Relaxed surfaces of AlCu2Ni (F-43m)

Miller indices refer to the conventional cell with roughly a = 5.7 Å. A slab's termination, or an adsorbate's site, needn't be the most stable one. Unless it was free, the lattice is the bulk crystal's, which may come from another functional.

A (110) slab (5 Al, 10 Cu and 5 Ni atoms), relaxed in r2SCAN:
20
Lattice="4.0396 0 0 0 5.7129 0 0 0 22.2193" pbc="T T F"
Al 0 0.053 7
Cu 0 2.828 7.085
Cu 2.02 4.319 7.1
Ni 2.02 1.392 7.195
Cu 0 1.41 9.106
Al 2.02 2.866 9.084
Ni 0 4.294 9.051
Cu 2.02 5.699 9.145
Ni 2.02 1.449 11.11
Cu 0 2.873 11.11
Cu 2.02 4.257 11.11
Al 0 5.683 11.11
Cu 0 1.41 13.113
Al 2.02 2.866 13.135
Cu 2.02 5.699 13.074
Ni 0 4.294 13.168
Ni 2.02 1.392 15.025
Cu 0 2.828 15.134
Cu 2.02 4.319 15.119
Al 0 0.053 15.219

A (110) slab with H added as an adsorbate (10 Al, 20 Cu, 1 H and 10 Ni atoms), relaxed in r2SCAN with the first 24 atoms held:
41
Lattice="4.0396 5.7129 0 -4.0396 5.7129 0 0 0 22.2193" pbc="T T F"
Al 0 0.053 5.75
Cu 0 2.828 5.835
Cu -2.02 4.319 5.85
Cu 2.02 4.319 5.85
Al 0 5.766 5.75
Cu 0 8.541 5.835
Ni -2.02 7.105 5.945
Ni 2.02 7.105 5.945
Al -2.02 2.866 7.834
Al 2.02 2.866 7.834
Ni 0 4.294 7.801
Ni 0 10.007 7.801
Cu 0 1.41 7.856
Cu -2.02 5.699 7.895
Cu 2.02 5.699 7.895
Cu 0 7.123 7.856
Cu 0 2.873 9.86
Cu -2.02 4.257 9.86
Cu 2.02 4.257 9.86
Al 0 5.683 9.86
Ni -2.02 7.162 9.86
Ni 2.02 7.162 9.86
Cu 0 8.586 9.86
Al 0 11.396 9.86
Cu -2.02 5.722 11.847
Cu 2.02 5.665 11.84
Cu -0.008 1.425 11.853
Al -2.012 2.868 11.902
Al 2.025 2.865 11.85
Ni -0.007 4.277 11.904
Cu 0.009 7.132 11.853
Ni 0.01 9.992 11.911
Ni 2.061 7.071 13.769
Ni -1.983 7.168 13.808
Cu 0.016 2.828 13.928
Cu -1.971 4.333 13.87
Cu 2.062 4.274 13.9
Al -3.993 5.756 13.928
Al 0.03 5.769 13.931
Cu 0.088 8.542 13.883
H 1.632 2.745 14.725

A (110) slab with H added as an adsorbate (10 Al, 20 Cu, 1 H and 10 Ni atoms), relaxed in r2SCAN with the first 24 atoms held:
41
Lattice="4.0396 5.7129 0 -4.0396 5.7129 0 0 0 22.2193" pbc="T T F"
Al 0 0.053 5.75
Cu 0 2.828 5.835
Cu -2.02 4.319 5.85
Cu 2.02 4.319 5.85
Al 0 5.766 5.75
Cu 0 8.541 5.835
Ni -2.02 7.105 5.945
Ni 2.02 7.105 5.945
Al -2.02 2.866 7.834
Al 2.02 2.866 7.834
Ni 0 4.294 7.801
Ni 0 10.007 7.801
Cu 0 1.41 7.856
Cu -2.02 5.699 7.895
Cu 2.02 5.699 7.895
Cu 0 7.123 7.856
Cu 0 2.873 9.86
Cu -2.02 4.257 9.86
Cu 2.02 4.257 9.86
Al 0 5.683 9.86
Ni -2.02 7.162 9.86
Ni 2.02 7.162 9.86
Cu 0 8.586 9.86
Al 0 11.396 9.86
Cu -2.02 5.715 11.843
Cu 2.02 5.675 11.837
Cu -0.004 1.422 11.861
Al -2.02 2.866 11.898
Al 2.02 2.866 11.852
Ni -0.005 4.278 11.912
Cu 0.004 7.135 11.861
Ni 0.005 9.991 11.912
Ni 2.02 7.082 13.775
Ni -2.02 7.151 13.8
Al 0.01 0.049 13.938
Cu -0.013 2.829 13.915
Cu -2.02 4.319 13.872
Cu 2.02 4.295 13.895
Al -0.01 5.762 13.938
Cu 0.013 8.542 13.915
H -2.02 8.472 14.728

A (110) slab with H added as an adsorbate (10 Al, 20 Cu, 1 H and 10 Ni atoms), relaxed in r2SCAN with the first 24 atoms held:
41
Lattice="4.0396 5.7129 0 -4.0396 5.7129 0 0 0 22.2193" pbc="T T F"
Al 0 0.053 5.75
Cu 0 2.828 5.835
Cu -2.02 4.319 5.85
Cu 2.02 4.319 5.85
Al 0 5.766 5.75
Cu 0 8.541 5.835
Ni -2.02 7.105 5.945
Ni 2.02 7.105 5.945
Al -2.02 2.866 7.834
Al 2.02 2.866 7.834
Ni 0 4.294 7.801
Ni 0 10.007 7.801
Cu 0 1.41 7.856
Cu -2.02 5.699 7.895
Cu 2.02 5.699 7.895
Cu 0 7.123 7.856
Cu 0 2.873 9.86
Cu -2.02 4.257 9.86
Cu 2.02 4.257 9.86
Al 0 5.683 9.86
Ni -2.02 7.162 9.86
Ni 2.02 7.162 9.86
Cu 0 8.586 9.86
Al 0 11.396 9.86
Cu 0 1.401 11.83
Cu -2.021 5.712 11.846
Cu 2.021 5.712 11.846
Cu 0 7.138 11.842
Al -2.008 2.853 11.903
Al 2.008 2.853 11.903
Ni 0 4.305 11.912
Ni 0 9.985 11.885
Ni -2.08 7.099 13.844
Ni 2.08 7.099 13.844
Cu 0 2.892 13.86
Cu -2.006 4.316 13.869
Cu 2.006 4.316 13.869
Al 0 5.809 13.943
Cu 0 8.528 13.877
Al 0 11.369 13.894
H 0 1.563 14.82

A (110) slab with CH3 added as an adsorbate (10 Al, 1 C, 20 Cu, 3 H and 10 Ni atoms), relaxed in r2SCAN with the first 24 atoms held:
44
Lattice="4.0396 5.7129 0 -4.0396 5.7129 0 0 0 22.2193" pbc="T T F"
Al 0 0.053 5.75
Cu 0 2.828 5.835
Cu -2.02 4.319 5.85
Cu 2.02 4.319 5.85
Al 0 5.766 5.75
Cu 0 8.541 5.835
Ni -2.02 7.105 5.945
Ni 2.02 7.105 5.945
Al -2.02 2.866 7.834
Al 2.02 2.866 7.834
Ni 0 4.294 7.801
Ni 0 10.007 7.801
Cu 0 1.41 7.856
Cu -2.02 5.699 7.895
Cu 2.02 5.699 7.895
Cu 0 7.123 7.856
Cu 0 2.873 9.86
Cu -2.02 4.257 9.86
Cu 2.02 4.257 9.86
Al 0 5.683 9.86
Ni -2.02 7.162 9.86
Ni 2.02 7.162 9.86
Cu 0 8.586 9.86
Al 0 11.396 9.86
Cu 0.015 1.428 11.833
Cu -0.023 7.142 11.843
Ni 0.01 4.272 11.889
Cu -2.021 5.648 11.851
Cu 2.02 5.752 11.884
Al -2.003 8.587 11.905
Al 2.018 8.563 11.877
Ni -0.01 9.985 11.895
Cu 0.166 2.832 13.847
Ni -1.936 7.058 13.767
Cu -1.927 4.247 13.931
Cu 2.118 4.333 13.881
Al 0.09 5.736 13.873
Al -3.972 5.776 13.879
Ni 2.101 7.212 13.908
Cu 0.059 8.546 13.921
C 1.539 8.42 15.55
H -1.968 3.584 15.95
H 2.067 7.544 15.965
H 0.545 8.425 16.019

A (110) slab with CH3 added as an adsorbate (10 Al, 1 C, 20 Cu, 3 H and 10 Ni atoms), relaxed in r2SCAN with the first 24 atoms held:
44
Lattice="4.0396 5.7129 0 -4.0396 5.7129 0 0 0 22.2193" pbc="T T F"
Al 0 0.053 5.75
Cu 0 2.828 5.835
Cu -2.02 4.319 5.85
Cu 2.02 4.319 5.85
Al 0 5.766 5.75
Cu 0 8.541 5.835
Ni -2.02 7.105 5.945
Ni 2.02 7.105 5.945
Al -2.02 2.866 7.834
Al 2.02 2.866 7.834
Ni 0 4.294 7.801
Ni 0 10.007 7.801
Cu 0 1.41 7.856
Cu -2.02 5.699 7.895
Cu 2.02 5.699 7.895
Cu 0 7.123 7.856
Cu 0 2.873 9.86
Cu -2.02 4.257 9.86
Cu 2.02 4.257 9.86
Al 0 5.683 9.86
Ni -2.02 7.162 9.86
Ni 2.02 7.162 9.86
Cu 0 8.586 9.86
Al 0 11.396 9.86
Cu -1.99 5.712 11.84
Cu 2.025 5.699 11.796
Cu 0.008 1.417 11.854
Al -2.008 2.86 11.85
Ni 0.034 4.255 11.928
Cu -0.001 7.126 11.877
Al -1.989 8.566 11.916
Ni 0.034 10.033 11.925
Ni 2.106 7.107 13.728
Cu -1.893 4.259 13.832
Cu 0.151 2.849 13.906
Cu 2.182 4.387 13.85
Al 0.124 5.733 13.927
Ni -1.901 7.069 13.892
Cu 0.115 8.557 13.875
Al -3.901 5.798 13.955
C 1.02 1.459 15.618
H 0.462 2.367 15.908
H -3.552 6.358 16.132
H -2.036 7.234 16.1

A (110) slab with CH3 added as an adsorbate (10 Al, 1 C, 20 Cu, 3 H and 10 Ni atoms), relaxed in r2SCAN with the first 24 atoms held:
44
Lattice="4.0396 5.7129 0 -4.0396 5.7129 0 0 0 22.2193" pbc="T T F"
Al 0 0.053 5.75
Cu 0 2.828 5.835
Cu -2.02 4.319 5.85
Cu 2.02 4.319 5.85
Al 0 5.766 5.75
Cu 0 8.541 5.835
Ni -2.02 7.105 5.945
Ni 2.02 7.105 5.945
Al -2.02 2.866 7.834
Al 2.02 2.866 7.834
Ni 0 4.294 7.801
Ni 0 10.007 7.801
Cu 0 1.41 7.856
Cu -2.02 5.699 7.895
Cu 2.02 5.699 7.895
Cu 0 7.123 7.856
Cu 0 2.873 9.86
Cu -2.02 4.257 9.86
Cu 2.02 4.257 9.86
Al 0 5.683 9.86
Ni -2.02 7.162 9.86
Ni 2.02 7.162 9.86
Cu 0 8.586 9.86
Al 0 11.396 9.86
Cu -0.009 1.419 11.843
Cu 2.02 5.694 11.799
Cu 0.009 7.132 11.843
Al -2.02 2.871 11.879
Ni 0.002 4.282 11.913
Cu -2.02 5.732 11.877
Al -2.02 8.551 11.907
Ni -0.002 9.995 11.913
Cu 2.02 4.357 13.833
Ni 2.02 7.085 13.751
Al 0.015 0.045 13.907
Cu -0.006 2.826 13.876
Cu -2.02 4.273 13.872
Al -0.015 5.758 13.907
Cu 0.006 8.539 13.876
Ni -2.02 7.132 13.958
C -2.02 7.817 15.809
H 1.14 2.689 16.097
H -1.14 8.402 16.097
H -2.02 6.896 16.396
